Relaxed structures: P4/nmm BiOCl(001) on P-3m1 Sm2O2S(01-11)

4 cells of BiOCl(001) on 2 of Sm2O2S(01-11), with [100] along [2-1-10]; the film is strained by +0.0% and −3.4% in the plane and +2.7% along its normal. The learned potential PET-MAD placed the film on the substrate, for up to three pairs of terminations. DFT then relaxed up to 6 Å on each side of the interface, with the rest of the substrate held and the rest of the film rigid, and the same atoms of each slab alone.

The interface (24 Bi, 24 Cl, 48 O, 12 S and 24 Sm atoms), relaxed in r2SCAN+rVV10:
132
Lattice="3.8919 0 0 0 15.0358 0 0 0 51.84" pbc="T T F"
O 0 3.267 6.654
O 1.946 10.785 6.654
Sm 1.944 2.297 7.195
S 1.947 7.441 7.196
Sm 3.89 9.815 7.195
S 0.002 14.959 7.196
Sm 3.891 5.283 7.586
Sm 1.945 12.801 7.586
O 1.946 4.319 8.261
O 0 11.837 8.261
O 1.948 1.729 9.352
O 0.002 9.246 9.352
Sm 0 0.71 10.002
Sm 1.946 8.228 10.002
S 3.89 6.01 10.233
S 1.944 13.528 10.233
Sm 1.947 3.784 10.401
Sm 0.002 11.302 10.401
O 0.002 2.792 11.056
O 1.948 10.31 11.056
O 0 0.251 12.206
O 1.946 7.769 12.206
Sm 0 6.726 12.94
Sm 1.946 14.244 12.94
S 1.946 4.533 13.097
S 0 12.051 13.097
Sm 0 2.341 13.254
Sm 1.946 9.858 13.254
O 1.946 1.298 13.988
O 0 8.816 13.988
O 0 6.258 15.219
O 1.946 13.775 15.219
Sm 1.946 5.215 15.953
Sm 0 12.733 15.953
S 0 3.022 16.11
S 1.946 10.54 16.11
Sm 1.946 0.83 16.267
Sm 0 8.347 16.267
O 1.946 7.305 17.001
O 0 14.823 17.001
O 1.969 4.756 18.223
O 3.869 12.274 18.223
Sm 0.023 3.71 18.924
Sm 1.923 11.228 18.924
S 1.95 1.516 19.113
S 3.888 9.034 19.113
Sm 1.975 6.842 19.297
Sm 3.864 14.36 19.297
O 0.035 5.793 20.002
O 1.911 13.311 20.002
O 0.058 3.196 21.154
O 1.888 10.714 21.154
Sm 1.981 2.2 21.902
Sm 3.857 9.718 21.902
S 3.81 0.026 22.213
Sm 0.099 5.263 22.238
S 2.028 7.544 22.212
Sm 1.848 12.781 22.238
O 2.074 4.239 22.883
O 3.764 11.757 22.883
Cl 0.987 2.141 24.925
Cl 0.961 9.659 24.925
Cl 0.826 5.947 25.063
Cl 1.122 13.465 25.063
Bi 2.856 4.048 26.329
Bi 2.984 11.566 26.329
Bi 2.949 0.296 26.352
Bi 2.892 7.815 26.352
O 1.002 0.301 27.611
O 2.917 2.176 27.639
O 0.942 4.045 27.592
O 2.881 5.926 27.641
O 0.946 7.818 27.611
O 2.922 9.694 27.639
O 1.005 11.562 27.592
O 2.959 13.443 27.641
Bi 0.969 2.179 28.901
Bi 0.944 5.929 28.892
Bi 0.979 9.697 28.901
Bi 1.005 13.447 28.891
Cl 2.92 0.298 30.247
Cl 2.92 4.057 30.247
Cl 2.92 7.816 30.247
Cl 2.92 11.575 30.247
Cl 0.974 2.176 32.498
Cl 0.974 5.935 32.498
Cl 0.974 9.694 32.498
Cl 0.974 13.453 32.498
Bi 2.919 0.297 33.862
Bi 2.919 4.056 33.862
Bi 2.919 7.815 33.862
Bi 2.919 11.574 33.862
O 0.974 0.299 35.128
O 0.974 4.058 35.128
O 0.974 7.816 35.128
O 0.974 11.575 35.128
O 2.92 2.176 35.164
O 2.92 5.935 35.164
O 2.92 9.694 35.164
O 2.92 13.453 35.164
Bi 0.974 2.178 36.431
Bi 0.974 5.937 36.431
Bi 0.974 9.696 36.431
Bi 0.974 13.455 36.431
Cl 2.92 0.298 37.798
Cl 2.92 4.057 37.798
Cl 2.92 7.816 37.798
Cl 2.92 11.575 37.798
Cl 0.974 2.176 40.048
Cl 0.974 5.935 40.048
Cl 0.974 9.694 40.048
Cl 0.974 13.453 40.048
Bi 2.918 0.3 41.419
Bi 2.918 4.059 41.419
Bi 2.918 7.818 41.419
Bi 2.918 11.577 41.419
O 0.973 0.3 42.674
O 2.918 2.178 42.715
O 0.973 4.059 42.674
O 2.918 5.937 42.715
O 0.973 7.818 42.674
O 2.918 9.696 42.715
O 0.973 11.577 42.674
O 2.918 13.455 42.715
Bi 0.969 2.177 43.974
Bi 0.969 5.936 43.974
Bi 0.969 9.695 43.974
Bi 0.969 13.454 43.974
Cl 2.919 0.299 45.383
Cl 2.919 4.058 45.383
Cl 2.919 7.816 45.383
Cl 2.919 11.575 45.383

The strained slab of P4/nmm BiOCl(001) alone (24 Bi, 24 Cl and 24 O atoms), relaxed in r2SCAN+rVV10:
72
Lattice="3.8919 0 0 0 15.0358 0 0 0 33.6" pbc="T T F"
Cl 0.975 2.202 6.566
Cl 0.975 5.96 6.568
Cl 0.975 9.72 6.565
Cl 0.976 13.479 6.563
Bi 2.919 0.321 7.975
Bi 2.918 4.078 7.977
Bi 2.917 7.839 7.975
Bi 2.917 11.598 7.975
O 0.976 0.322 9.237
O 0.976 4.08 9.237
O 0.974 7.84 9.236
O 0.973 11.599 9.235
O 2.92 2.202 9.276
O 2.921 5.962 9.275
O 2.92 9.721 9.274
O 2.922 13.479 9.274
Bi 0.974 2.203 10.531
Bi 0.975 5.962 10.531
Bi 0.973 9.722 10.53
Bi 0.975 13.479 10.53
Cl 2.923 0.319 11.901
Cl 2.923 4.078 11.901
Cl 2.923 7.837 11.901
Cl 2.923 11.596 11.901
Cl 0.977 2.197 14.152
Cl 0.977 5.956 14.152
Cl 0.977 9.715 14.152
Cl 0.977 13.474 14.152
Bi 2.922 0.318 15.517
Bi 2.922 4.077 15.517
Bi 2.922 7.836 15.517
Bi 2.922 11.595 15.517
O 0.977 0.32 16.782
O 2.923 2.197 16.818
O 0.977 4.079 16.782
O 2.923 5.956 16.818
O 0.977 7.838 16.782
O 2.923 9.715 16.818
O 0.977 11.597 16.782
O 2.923 13.474 16.818
Bi 0.977 2.199 18.085
Bi 0.977 5.958 18.085
Bi 0.977 9.717 18.085
Bi 0.977 13.476 18.085
Cl 2.923 0.319 19.452
Cl 2.923 4.078 19.452
Cl 2.923 7.837 19.452
Cl 2.923 11.596 19.452
Cl 0.977 2.197 21.702
Cl 0.977 5.956 21.702
Cl 0.977 9.715 21.702
Cl 0.977 13.474 21.702
Bi 2.921 0.321 23.073
Bi 2.921 4.08 23.073
Bi 2.921 7.839 23.073
Bi 2.921 11.598 23.073
O 0.976 0.321 24.328
O 0.976 4.08 24.328
O 0.976 7.839 24.328
O 0.976 11.598 24.328
O 2.921 2.199 24.369
O 2.921 5.958 24.369
O 2.921 9.717 24.369
O 2.921 13.476 24.369
Bi 0.973 2.198 25.628
Bi 0.973 5.957 25.628
Bi 0.973 9.716 25.628
Bi 0.973 13.475 25.628
Cl 2.922 0.32 27.037
Cl 2.922 4.079 27.037
Cl 2.922 7.838 27.037
Cl 2.922 11.597 27.037
